Relaxed structures from a DFT study of Mg at the Σ13 (510)[001] symmetric tilt grain boundary in fcc Cu

They can include metastable forms and reference structures, such as a clean host or a free molecule. Learned potentials proposed many of the starting structures, and made any amorphous part.

A periodic cell (Cu203Mg), relaxed in r2SCAN with the first 36 atoms held:
204
Lattice="10.727 0 0 0 9.1162 0 0 0 24.288" pbc="T T T"
Cu 2.682 0.606 0
Cu 6.257 0.606 0
Cu 9.833 0.606 0
Cu 0.894 4.289 0
Cu 4.47 4.289 0
Cu 8.045 4.289 0
Cu 2.682 6.128 0
Cu 6.257 6.128 0
Cu 9.833 6.128 0
Cu 0.894 7.963 0
Cu 4.47 7.963 0
Cu 8.045 7.963 0
Cu 2.682 2.718 1.156
Cu 6.257 2.718 1.156
Cu 9.833 2.718 1.156
Cu 0.894 0.916 1.518
Cu 4.47 0.916 1.518
Cu 8.045 0.916 1.518
Cu 2.682 8.123 1.769
Cu 6.257 8.123 1.769
Cu 9.833 8.123 1.769
Cu 0.894 6.397 1.901
Cu 4.47 6.397 1.901
Cu 8.045 6.397 1.901
Cu 0.894 6.397 22.387
Cu 4.47 6.397 22.387
Cu 8.045 6.397 22.387
Cu 2.682 8.123 22.519
Cu 6.257 8.123 22.519
Cu 9.833 8.123 22.519
Cu 0.894 0.916 22.77
Cu 4.47 0.916 22.77
Cu 8.045 0.916 22.77
Cu 2.682 2.718 23.132
Cu 6.257 2.718 23.132
Cu 9.833 2.718 23.132
Cu 2.682 4.811 2.242
Cu 6.258 4.81 2.239
Cu 9.834 4.811 2.241
Cu 0.895 3.08 2.743
Cu 4.47 3.08 2.74
Cu 8.048 3.08 2.74
Cu 2.683 1.216 3.15
Cu 6.258 1.212 3.15
Cu 9.834 1.216 3.15
Cu 0.895 8.517 3.481
Cu 4.472 8.513 3.482
Cu 8.046 8.513 3.481
Cu 2.684 6.785 3.805
Cu 6.259 6.784 3.802
Cu 9.833 6.785 3.804
Cu 0.896 5.114 4.109
Cu 4.472 5.114 4.106
Cu 8.047 5.114 4.105
Cu 2.685 3.381 4.446
Cu 6.26 3.379 4.437
Cu 9.835 3.381 4.446
Cu 0.897 1.591 4.822
Cu 4.476 1.586 4.819
Cu 8.045 1.586 4.819
Cu 2.69 8.916 5.199
Cu 6.261 8.91 5.205
Cu 9.832 8.916 5.199
Cu 0.898 7.159 5.572
Cu 4.479 7.155 5.582
Cu 8.043 7.155 5.581
Cu 2.692 5.418 5.917
Cu 6.261 5.415 5.913
Cu 9.831 5.418 5.916
Cu 0.898 3.692 6.224
Cu 4.483 3.688 6.212
Cu 8.04 3.688 6.212
Cu 2.695 1.95 6.542
Cu 6.262 1.951 6.546
Cu 9.829 1.95 6.542
Cu 0.899 0.191 6.906
Cu 4.483 0.192 6.92
Cu 8.043 0.191 6.92
Cu 2.695 7.536 7.289
Cu 6.263 7.512 7.315
Cu 9.831 7.535 7.289
Cu 0.9 5.745 7.664
Cu 4.488 5.732 7.688
Cu 8.04 5.732 7.687
Cu 2.705 3.991 8.02
Cu 6.264 3.998 8.032
Cu 9.822 3.99 8.02
Cu 0.901 2.293 8.303
Cu 4.494 2.314 8.332
Cu 8.036 2.314 8.332
Cu 2.701 0.588 8.641
Cu 6.265 0.579 8.647
Cu 9.828 0.586 8.641
Cu 0.903 7.923 8.969
Cu 4.488 7.896 8.99
Cu 8.043 7.894 8.99
Cu 2.692 6.1 9.349
Cu 9.838 6.1 9.349
Cu 6.265 6.013 9.437
Cu 4.446 4.308 9.89
Cu 8.086 4.31 9.888
Mg 0.902 4.278 10.03
Cu 2.769 2.62 10.226
Cu 9.762 2.619 10.225
Cu 6.267 2.737 10.251
Cu 8.003 0.95 10.378
Cu 0.903 1.019 10.383
Cu 4.531 0.952 10.378
Cu 2.694 8.239 10.631
Cu 6.267 8.158 10.649
Cu 9.841 8.238 10.632
Cu 4.422 6.387 11
Cu 8.11 6.385 11.001
Cu 0.904 6.509 10.993
Cu 6.265 4.836 12.058
Cu 2.72 1.147 12.175
Cu 6.268 1.149 12.162
Cu 9.815 1.146 12.175
Cu 4.488 2.991 12.156
Cu 8.048 2.991 12.156
Cu 4.485 8.496 12.165
Cu 8.05 8.495 12.165
Cu 0.905 8.561 12.176
Cu 0.904 2.9 12.254
Cu 2.682 4.808 12.315
Cu 9.853 4.809 12.319
Cu 0.905 6.409 13.305
Cu 4.512 6.388 13.314
Cu 8.025 6.388 13.314
Cu 2.698 8.189 13.68
Cu 6.269 8.197 13.688
Cu 9.839 8.188 13.68
Cu 4.491 0.98 13.938
Cu 8.045 0.98 13.938
Cu 0.904 0.975 13.969
Cu 2.705 2.702 14.087
Cu 6.268 2.713 14.062
Cu 9.831 2.702 14.086
Cu 0.905 4.304 14.406
Cu 4.487 4.301 14.41
Cu 8.051 4.301 14.411
Cu 2.699 6.027 14.896
Cu 6.268 6.034 14.928
Cu 9.836 6.027 14.896
Cu 0.903 7.889 15.314
Cu 4.481 7.892 15.317
Cu 8.054 7.892 15.317
Cu 2.697 0.59 15.653
Cu 6.266 0.593 15.656
Cu 9.835 0.59 15.653
Cu 0.902 2.327 15.979
Cu 4.481 2.323 15.974
Cu 8.05 2.323 15.974
Cu 2.691 3.995 16.275
Cu 6.266 3.991 16.275
Cu 9.841 3.995 16.275
Cu 0.902 5.727 16.603
Cu 4.475 5.728 16.614
Cu 8.056 5.727 16.614
Cu 2.689 7.519 16.981
Cu 6.266 7.524 16.99
Cu 9.841 7.519 16.981
Cu 0.9 0.195 17.367
Cu 4.476 0.195 17.375
Cu 8.052 0.195 17.374
Cu 2.688 1.951 17.751
Cu 6.263 1.95 17.755
Cu 9.838 1.951 17.751
Cu 0.899 3.691 18.083
Cu 4.474 3.689 18.084
Cu 8.051 3.689 18.084
Cu 2.686 5.418 18.376
Cu 6.263 5.418 18.377
Cu 9.84 5.418 18.376
Cu 0.899 7.157 18.704
Cu 4.473 7.157 18.707
Cu 8.052 7.157 18.707
Cu 2.684 8.91 19.084
Cu 6.261 8.911 19.088
Cu 9.839 8.91 19.084
Cu 0.897 1.584 19.471
Cu 4.471 1.585 19.474
Cu 8.049 1.584 19.474
Cu 2.684 3.38 19.849
Cu 6.26 3.38 19.849
Cu 9.836 3.38 19.849
Cu 0.896 5.116 20.185
Cu 4.471 5.116 20.185
Cu 8.048 5.116 20.185
Cu 2.684 6.784 20.485
Cu 6.26 6.784 20.486
Cu 9.836 6.784 20.485
Cu 0.896 8.512 20.806
Cu 4.471 8.513 20.807
Cu 8.048 8.513 20.807
Cu 2.682 1.212 21.139
Cu 6.259 1.212 21.14
Cu 9.835 1.211 21.139
Cu 0.894 3.079 21.547
Cu 4.47 3.08 21.547
Cu 8.046 3.08 21.547
Cu 2.681 4.81 22.051
Cu 6.257 4.81 22.05
Cu 9.832 4.81 22.051

A periodic cell (Cu203Mg), relaxed in r2SCAN with the first 36 atoms held:
204
Lattice="10.727 0 0 0 9.1162 0 0 0 24.288" pbc="T T T"
Cu 2.682 0.606 0
Cu 6.257 0.606 0
Cu 9.833 0.606 0
Cu 0.894 4.289 0
Cu 4.47 4.289 0
Cu 8.045 4.289 0
Cu 2.682 6.128 0
Cu 6.257 6.128 0
Cu 9.833 6.128 0
Cu 0.894 7.963 0
Cu 4.47 7.963 0
Cu 8.045 7.963 0
Cu 2.682 2.718 1.156
Cu 6.257 2.718 1.156
Cu 9.833 2.718 1.156
Cu 0.894 0.916 1.518
Cu 4.47 0.916 1.518
Cu 8.045 0.916 1.518
Cu 2.682 8.123 1.769
Cu 6.257 8.123 1.769
Cu 9.833 8.123 1.769
Cu 0.894 6.397 1.901
Cu 4.47 6.397 1.901
Cu 8.045 6.397 1.901
Cu 0.894 6.397 22.387
Cu 4.47 6.397 22.387
Cu 8.045 6.397 22.387
Cu 2.682 8.123 22.519
Cu 6.257 8.123 22.519
Cu 9.833 8.123 22.519
Cu 0.894 0.916 22.77
Cu 4.47 0.916 22.77
Cu 8.045 0.916 22.77
Cu 2.682 2.718 23.132
Cu 6.257 2.718 23.132
Cu 9.833 2.718 23.132
Cu 2.682 4.809 2.239
Cu 6.258 4.809 2.235
Cu 9.834 4.809 2.239
Cu 0.895 3.077 2.743
Cu 4.471 3.076 2.739
Cu 8.047 3.076 2.739
Cu 2.684 1.212 3.148
Cu 6.258 1.207 3.146
Cu 9.832 1.212 3.148
Cu 0.895 8.511 3.48
Cu 4.473 8.509 3.478
Cu 8.044 8.509 3.478
Cu 2.686 6.781 3.801
Cu 6.258 6.781 3.797
Cu 9.832 6.781 3.8
Cu 0.896 5.111 4.104
Cu 4.474 5.11 4.099
Cu 8.045 5.11 4.099
Cu 2.688 3.375 4.44
Cu 6.26 3.37 4.434
Cu 9.831 3.375 4.44
Cu 0.896 1.578 4.815
Cu 4.48 1.575 4.816
Cu 8.041 1.575 4.816
Cu 2.694 8.906 5.195
Cu 6.261 8.904 5.205
Cu 9.828 8.906 5.194
Cu 0.898 7.15 5.57
Cu 4.483 7.151 5.579
Cu 8.039 7.151 5.578
Cu 2.699 5.414 5.906
Cu 6.262 5.409 5.899
Cu 9.825 5.415 5.906
Cu 0.898 3.68 6.2
Cu 4.487 3.677 6.204
Cu 8.037 3.677 6.205
Cu 2.699 1.933 6.527
Cu 6.262 1.937 6.55
Cu 9.825 1.933 6.527
Cu 0.899 0.172 6.9
Cu 4.487 0.182 6.927
Cu 8.039 0.182 6.926
Cu 2.7 7.529 7.287
Cu 6.263 7.511 7.323
Cu 9.827 7.53 7.286
Cu 0.9 5.729 7.641
Cu 4.508 5.723 7.672
Cu 8.019 5.723 7.672
Cu 2.714 3.969 7.985
Cu 6.264 3.987 8.025
Cu 9.814 3.969 7.985
Cu 0.901 2.261 8.268
Cu 4.488 2.305 8.328
Cu 8.042 2.304 8.328
Cu 2.697 0.587 8.636
Cu 9.833 0.586 8.636
Cu 6.265 0.57 8.672
Cu 0.902 7.887 8.973
Cu 4.484 7.88 9.001
Cu 8.048 7.88 9.001
Cu 2.694 6.038 9.297
Cu 9.835 6.038 9.298
Cu 6.265 6.013 9.456
Cu 0.9 4.219 9.688
Cu 4.472 4.295 9.875
Cu 8.059 4.295 9.874
Cu 2.694 2.708 10.225
Cu 6.266 2.71 10.236
Cu 9.837 2.707 10.224
Cu 0.904 0.996 10.367
Cu 4.481 0.986 10.378
Cu 8.053 0.985 10.378
Cu 2.68 8.225 10.604
Cu 9.855 8.224 10.605
Cu 6.267 8.153 10.66
Cu 4.363 6.364 11.004
Cu 8.167 6.364 11.004
Mg 0.903 6.199 11.11
Cu 6.265 4.837 11.975
Cu 6.268 1.131 12.14
Cu 2.685 1.17 12.149
Cu 9.85 1.17 12.15
Cu 4.507 2.971 12.146
Cu 8.029 2.97 12.146
Cu 0.904 3.062 12.106
Cu 4.461 8.497 12.143
Cu 8.075 8.497 12.143
Cu 0.905 8.523 12.161
Cu 2.791 4.773 12.529
Cu 9.745 4.771 12.531
Cu 4.569 6.403 13.317
Cu 7.968 6.402 13.317
Cu 0.906 6.454 13.479
Cu 2.696 8.201 13.685
Cu 6.269 8.222 13.671
Cu 9.841 8.2 13.684
Cu 0.905 1.008 13.927
Cu 4.479 0.978 13.921
Cu 8.057 0.977 13.921
Cu 2.709 2.7 14.082
Cu 6.269 2.684 14.062
Cu 9.828 2.699 14.082
Cu 0.906 4.293 14.404
Cu 4.522 4.3 14.427
Cu 8.017 4.3 14.428
Cu 2.755 6.036 14.921
Cu 9.781 6.037 14.92
Cu 6.268 6.061 14.973
Cu 4.489 7.908 15.323
Cu 8.045 7.908 15.323
Cu 0.904 7.955 15.358
Cu 2.696 0.605 15.652
Cu 6.266 0.598 15.654
Cu 9.836 0.605 15.652
Cu 0.902 2.326 15.974
Cu 4.484 2.32 15.972
Cu 8.047 2.319 15.972
Cu 2.694 3.995 16.275
Cu 6.266 3.989 16.283
Cu 9.838 3.995 16.275
Cu 0.902 5.743 16.58
Cu 4.485 5.733 16.64
Cu 8.046 5.734 16.641
Cu 2.696 7.531 16.988
Cu 6.265 7.54 17.012
Cu 9.835 7.531 16.988
Cu 0.9 0.216 17.392
Cu 4.476 0.203 17.382
Cu 8.052 0.203 17.381
Cu 2.689 1.958 17.755
Cu 6.263 1.951 17.76
Cu 9.837 1.957 17.755
Cu 0.899 3.699 18.075
Cu 4.474 3.689 18.088
Cu 8.051 3.689 18.088
Cu 2.681 5.423 18.373
Cu 6.263 5.42 18.39
Cu 9.845 5.423 18.374
Cu 0.899 7.161 18.701
Cu 4.471 7.163 18.718
Cu 8.053 7.163 18.719
Cu 2.685 8.916 19.091
Cu 6.261 8.917 19.099
Cu 9.838 8.916 19.091
Cu 0.897 1.597 19.48
Cu 4.471 1.589 19.481
Cu 8.049 1.589 19.481
Cu 2.682 3.385 19.85
Cu 6.26 3.382 19.854
Cu 9.838 3.385 19.851
Cu 0.896 5.118 20.183
Cu 4.469 5.118 20.186
Cu 8.05 5.118 20.186
Cu 2.681 6.786 20.486
Cu 6.26 6.785 20.49
Cu 9.839 6.786 20.486
Cu 0.896 8.516 20.807
Cu 4.47 8.515 20.812
Cu 8.049 8.515 20.812
Cu 2.682 1.215 21.142
Cu 6.259 1.215 21.144
Cu 9.835 1.215 21.142
Cu 0.895 3.086 21.553
Cu 4.469 3.083 21.55
Cu 8.047 3.083 21.55
Cu 2.681 4.812 22.053
Cu 6.256 4.811 22.053
Cu 9.832 4.812 22.053

A periodic cell (Cu203Mg), relaxed in r2SCAN with the first 36 atoms held:
204
Lattice="10.727 0 0 0 9.1162 0 0 0 24.288" pbc="T T T"
Cu 2.682 0.606 0
Cu 6.257 0.606 0
Cu 9.833 0.606 0
Cu 0.894 4.289 0
Cu 4.47 4.289 0
Cu 8.045 4.289 0
Cu 2.682 6.128 0
Cu 6.257 6.128 0
Cu 9.833 6.128 0
Cu 0.894 7.963 0
Cu 4.47 7.963 0
Cu 8.045 7.963 0
Cu 2.682 2.718 1.156
Cu 6.257 2.718 1.156
Cu 9.833 2.718 1.156
Cu 0.894 0.916 1.518
Cu 4.47 0.916 1.518
Cu 8.045 0.916 1.518
Cu 2.682 8.123 1.769
Cu 6.257 8.123 1.769
Cu 9.833 8.123 1.769
Cu 0.894 6.397 1.901
Cu 4.47 6.397 1.901
Cu 8.045 6.397 1.901
Cu 0.894 6.397 22.387
Cu 4.47 6.397 22.387
Cu 8.045 6.397 22.387
Cu 2.682 8.123 22.519
Cu 6.257 8.123 22.519
Cu 9.833 8.123 22.519
Cu 0.894 0.916 22.77
Cu 4.47 0.916 22.77
Cu 8.045 0.916 22.77
Cu 2.682 2.718 23.132
Cu 6.257 2.718 23.132
Cu 9.833 2.718 23.132
Cu 2.682 4.811 2.239
Cu 6.258 4.811 2.24
Cu 9.834 4.811 2.239
Cu 0.895 3.079 2.742
Cu 4.47 3.081 2.74
Cu 8.047 3.081 2.74
Cu 6.258 1.212 3.148
Cu 2.682 1.212 3.151
Cu 9.835 1.212 3.151
Cu 0.895 8.513 3.485
Cu 4.469 8.513 3.483
Cu 8.049 8.512 3.483
Cu 2.681 6.785 3.805
Cu 6.259 6.786 3.804
Cu 9.836 6.785 3.804
Cu 0.896 5.117 4.104
Cu 4.471 5.116 4.104
Cu 8.049 5.116 4.104
Cu 2.685 3.383 4.44
Cu 6.26 3.38 4.438
Cu 9.835 3.383 4.44
Cu 0.897 1.584 4.822
Cu 4.473 1.585 4.815
Cu 8.047 1.585 4.815
Cu 2.684 8.91 5.21
Cu 6.261 8.913 5.2
Cu 9.838 8.91 5.209
Cu 0.898 7.155 5.59
Cu 4.468 7.156 5.583
Cu 8.055 7.155 5.583
Cu 2.686 5.42 5.917
Cu 6.261 5.415 5.908
Cu 9.837 5.42 5.917
Cu 0.898 3.696 6.204
Cu 4.476 3.69 6.209
Cu 8.048 3.69 6.208
Cu 2.691 1.953 6.534
Cu 6.262 1.953 6.539
Cu 9.833 1.953 6.534
Cu 0.899 0.188 6.928
Cu 4.478 0.198 6.916
Cu 8.047 0.198 6.916
Cu 2.686 7.524 7.322
Cu 6.263 7.517 7.284
Cu 9.841 7.524 7.321
Cu 0.9 5.729 7.692
Cu 4.479 5.725 7.681
Cu 8.047 5.725 7.681
Cu 2.696 3.989 8.018
Cu 6.264 3.996 8.021
Cu 9.832 3.989 8.018
Cu 0.901 2.322 8.287
Cu 4.485 2.325 8.324
Cu 8.044 2.325 8.324
Cu 2.696 0.609 8.635
Cu 6.265 0.592 8.644
Cu 9.833 0.608 8.634
Cu 0.902 7.894 9.013
Cu 4.512 7.889 8.959
Cu 8.019 7.889 8.959
Cu 2.697 6.018 9.388
Cu 6.265 6.036 9.391
Cu 9.832 6.018 9.387
Cu 0.902 4.25 9.852
Cu 4.492 4.306 9.893
Cu 8.039 4.306 9.893
Cu 2.716 2.719 10.234
Cu 6.266 2.707 10.232
Cu 9.816 2.718 10.234
Cu 0.903 1.04 10.339
Cu 4.49 0.986 10.366
Cu 8.044 0.985 10.366
Cu 2.74 8.204 10.557
Cu 6.267 8.196 10.642
Cu 9.793 8.203 10.558
Cu 0.902 6.298 10.977
Cu 4.477 6.399 10.986
Cu 8.054 6.399 10.986
Cu 6.267 1.146 12.148
Cu 2.72 1.177 12.148
Cu 9.816 1.177 12.147
Cu 0.905 2.983 12.145
Cu 4.509 2.998 12.145
Cu 8.026 2.997 12.145
Cu 2.714 4.812 12.144
Cu 6.267 4.849 12.127
Cu 9.819 4.81 12.143
Mg 0.905 8.479 12.147
Cu 4.46 8.51 12.148
Cu 8.075 8.51 12.149
Cu 0.904 6.302 13.319
Cu 4.486 6.398 13.304
Cu 8.052 6.398 13.304
Cu 2.743 8.201 13.737
Cu 6.268 8.197 13.656
Cu 9.796 8.201 13.736
Cu 4.491 0.986 13.929
Cu 8.046 0.985 13.929
Cu 0.906 1.04 13.954
Cu 2.718 2.722 14.056
Cu 6.269 2.709 14.057
Cu 9.819 2.721 14.056
Cu 0.905 4.253 14.44
Cu 4.497 4.307 14.398
Cu 8.043 4.307 14.397
Cu 2.703 6.017 14.904
Cu 6.268 6.036 14.904
Cu 9.833 6.018 14.904
Cu 0.904 7.895 15.281
Cu 4.514 7.888 15.334
Cu 8.021 7.889 15.333
Cu 6.266 0.593 15.648
Cu 2.698 0.609 15.656
Cu 9.835 0.609 15.656
Cu 0.901 2.324 16.005
Cu 4.486 2.327 15.968
Cu 8.045 2.327 15.967
Cu 2.698 3.988 16.274
Cu 6.267 3.995 16.27
Cu 9.834 3.988 16.274
Cu 0.902 5.729 16.598
Cu 4.482 5.724 16.612
Cu 8.05 5.725 16.612
Cu 2.688 7.524 16.968
Cu 6.266 7.518 17.007
Cu 9.843 7.524 16.968
Cu 0.9 0.19 17.364
Cu 4.479 0.199 17.374
Cu 8.049 0.199 17.375
Cu 2.692 1.952 17.758
Cu 6.263 1.952 17.753
Cu 9.834 1.952 17.758
Cu 0.899 3.696 18.089
Cu 4.477 3.689 18.085
Cu 8.049 3.689 18.084
Cu 2.687 5.421 18.371
Cu 6.263 5.415 18.381
Cu 9.839 5.42 18.371
Cu 0.899 7.156 18.698
Cu 4.469 7.157 18.706
Cu 8.056 7.157 18.706
Cu 2.684 8.909 19.081
Cu 6.262 8.912 19.09
Cu 9.839 8.909 19.081
Cu 0.897 1.584 19.47
Cu 4.473 1.585 19.477
Cu 8.047 1.585 19.477
Cu 2.685 3.382 19.85
Cu 9.835 3.382 19.85
Cu 6.26 3.38 19.852
Cu 0.896 5.118 20.184
Cu 4.471 5.117 20.185
Cu 8.049 5.117 20.185
Cu 2.683 6.784 20.485
Cu 6.26 6.785 20.485
Cu 9.838 6.784 20.485
Cu 0.896 8.513 20.804
Cu 4.47 8.513 20.806
Cu 8.049 8.512 20.806
Cu 2.682 1.212 21.138
Cu 6.259 1.212 21.142
Cu 9.835 1.212 21.138
Cu 0.894 3.079 21.546
Cu 4.47 3.081 21.548
Cu 8.046 3.081 21.548
Cu 2.68 4.811 22.051
Cu 6.257 4.811 22.05
Cu 9.833 4.811 22.051

A slab (Cu203Mg), relaxed in r2SCAN with the first 36 atoms held:
204
Lattice="10.727 0 0 0 9.1162 0 0 0 36.42" pbc="T T F"
Cu 0.897 6.409 17.013
Cu 4.473 6.409 17.013
Cu 8.048 6.409 17.013
Cu 2.685 8.138 17.146
Cu 6.261 8.138 17.146
Cu 9.836 8.138 17.146
Cu 0.897 0.931 17.391
Cu 4.473 0.931 17.391
Cu 8.048 0.931 17.391
Cu 2.685 2.721 17.74
Cu 6.261 2.721 17.74
Cu 9.836 2.721 17.74
Cu 2.685 0.624 18.911
Cu 6.261 0.624 18.911
Cu 9.836 0.624 18.911
Cu 0.897 4.307 18.859
Cu 4.473 4.307 18.859
Cu 8.048 4.307 18.859
Cu 2.685 6.146 18.915
Cu 6.261 6.146 18.915
Cu 9.836 6.146 18.915
Cu 0.897 7.982 18.912
Cu 4.473 7.982 18.912
Cu 8.048 7.982 18.912
Cu 2.685 2.747 20.052
Cu 6.261 2.747 20.052
Cu 9.836 2.747 20.052
Cu 0.897 0.942 20.418
Cu 4.473 0.942 20.418
Cu 8.048 0.942 20.418
Cu 2.685 8.139 20.676
Cu 6.261 8.139 20.676
Cu 9.836 8.139 20.676
Cu 0.897 6.412 20.809
Cu 4.473 6.412 20.809
Cu 8.048 6.412 20.809
Cu 0.903 8.667 6.49
Cu 4.479 8.667 6.49
Cu 8.054 8.667 6.49
Cu 2.691 1.253 6.8
Cu 6.267 1.253 6.8
Cu 9.842 1.253 6.8
Cu 0.903 2.987 7.115
Cu 4.479 2.987 7.115
Cu 8.055 2.987 7.115
Cu 2.691 4.727 7.432
Cu 6.267 4.727 7.432
Cu 9.843 4.727 7.432
Cu 0.903 6.477 7.717
Cu 4.479 6.477 7.717
Cu 8.054 6.477 7.717
Cu 2.691 8.204 8.068
Cu 6.266 8.204 8.068
Cu 9.842 8.204 8.067
Cu 0.903 0.899 8.489
Cu 4.479 0.899 8.489
Cu 8.055 0.899 8.489
Cu 2.691 2.661 8.825
Cu 6.267 2.661 8.825
Cu 9.843 2.661 8.825
Cu 0.904 4.414 9.141
Cu 4.48 4.414 9.141
Cu 8.055 4.414 9.141
Cu 2.692 6.15 9.477
Cu 6.268 6.15 9.477
Cu 9.843 6.15 9.477
Cu 0.904 7.896 9.843
Cu 4.48 7.896 9.843
Cu 8.055 7.896 9.843
Cu 2.692 0.538 10.218
Cu 6.268 0.539 10.217
Cu 9.843 0.538 10.218
Cu 0.904 2.304 10.578
Cu 4.479 2.304 10.577
Cu 8.055 2.304 10.577
Cu 2.692 4.048 10.916
Cu 6.268 4.048 10.916
Cu 9.843 4.048 10.916
Cu 0.904 5.785 11.243
Cu 4.479 5.785 11.243
Cu 8.055 5.785 11.243
Cu 2.691 7.535 11.585
Cu 6.267 7.535 11.584
Cu 9.842 7.535 11.585
Cu 0.902 0.185 11.959
Cu 4.478 0.185 11.959
Cu 8.053 0.185 11.959
Cu 2.69 1.948 12.336
Cu 6.265 1.948 12.335
Cu 9.841 1.948 12.336
Cu 0.901 3.702 12.686
Cu 4.477 3.702 12.686
Cu 8.052 3.702 12.686
Cu 2.689 5.444 13.009
Cu 6.265 5.444 13.009
Cu 9.84 5.444 13.009
Cu 0.901 7.179 13.334
Cu 4.476 7.179 13.335
Cu 8.052 7.179 13.334
Cu 2.688 8.923 13.688
Cu 6.264 8.923 13.688
Cu 9.839 8.923 13.688
Cu 0.9 1.592 14.067
Cu 4.476 1.592 14.067
Cu 8.051 1.592 14.067
Cu 2.688 3.385 14.449
Cu 6.263 3.385 14.448
Cu 9.839 3.385 14.449
Cu 0.899 5.128 14.801
Cu 4.475 5.128 14.801
Cu 8.051 5.128 14.801
Cu 2.687 6.803 15.112
Cu 6.262 6.803 15.113
Cu 9.838 6.803 15.112
Cu 0.898 8.531 15.427
Cu 4.474 8.531 15.427
Cu 8.05 8.531 15.427
Cu 2.686 1.22 15.745
Cu 6.262 1.22 15.746
Cu 9.837 1.22 15.745
Cu 0.898 3.086 16.152
Cu 4.474 3.086 16.152
Cu 8.049 3.086 16.152
Cu 2.685 4.819 16.667
Cu 6.26 4.819 16.667
Cu 9.836 4.819 16.667
Cu 2.684 4.826 21.163
Cu 6.26 4.826 21.162
Cu 9.836 4.826 21.163
Cu 0.898 3.093 21.656
Cu 4.473 3.094 21.656
Cu 8.05 3.094 21.656
Cu 2.685 1.236 22.057
Cu 6.261 1.237 22.054
Cu 9.836 1.236 22.057
Cu 0.898 8.542 22.382
Cu 4.473 8.541 22.384
Cu 8.05 8.541 22.384
Cu 2.684 6.807 22.712
Cu 6.261 6.808 22.715
Cu 9.837 6.807 22.712
Cu 0.897 5.13 23.021
Cu 4.473 5.132 23.019
Cu 8.049 5.132 23.019
Cu 2.685 3.394 23.364
Cu 6.261 3.394 23.36
Cu 9.838 3.394 23.364
Cu 0.898 1.603 23.74
Cu 4.474 1.602 23.739
Cu 8.049 1.602 23.739
Cu 2.686 8.934 24.117
Cu 6.263 8.937 24.111
Cu 9.839 8.934 24.117
Cu 0.899 7.185 24.478
Cu 4.471 7.186 24.482
Cu 8.055 7.186 24.482
Cu 2.686 5.445 24.821
Cu 6.263 5.443 24.819
Cu 9.84 5.445 24.821
Cu 0.9 3.71 25.14
Cu 4.477 3.711 25.134
Cu 8.05 3.711 25.134
Cu 2.689 1.965 25.472
Cu 6.264 1.97 25.472
Cu 9.839 1.965 25.472
Cu 0.9 0.197 25.844
Cu 4.477 0.205 25.841
Cu 8.051 0.205 25.841
Cu 2.685 7.544 26.234
Cu 6.265 7.542 26.214
Cu 9.845 7.544 26.234
Cu 0.901 5.799 26.587
Cu 4.478 5.792 26.584
Cu 8.051 5.792 26.584
Cu 2.691 4.055 26.919
Cu 6.264 4.064 26.927
Cu 9.837 4.055 26.919
Cu 0.901 2.304 27.241
Cu 4.477 2.332 27.246
Cu 8.052 2.332 27.245
Cu 2.693 0.571 27.574
Cu 6.264 0.575 27.571
Cu 9.835 0.571 27.574
Cu 4.489 7.916 27.927
Cu 8.039 7.916 27.927
Cu 0.901 7.902 27.975
Cu 2.67 6.103 28.372
Cu 6.263 6.094 28.378
Cu 9.856 6.102 28.372
Cu 0.9 4.346 28.657
Cu 4.46 4.381 28.702
Cu 8.066 4.381 28.702
Cu 2.683 2.627 28.968
Cu 9.845 2.627 28.968
Cu 6.263 2.661 28.961
Cu 0.901 0.88 29.295
Cu 4.502 0.921 29.278
Cu 8.025 0.923 29.278
Cu 2.734 8.316 29.604
Cu 6.265 8.272 29.613
Cu 9.793 8.318 29.604
Cu 4.451 6.575 29.938
Cu 8.076 6.575 29.938
Mg 0.898 6.497 30.284
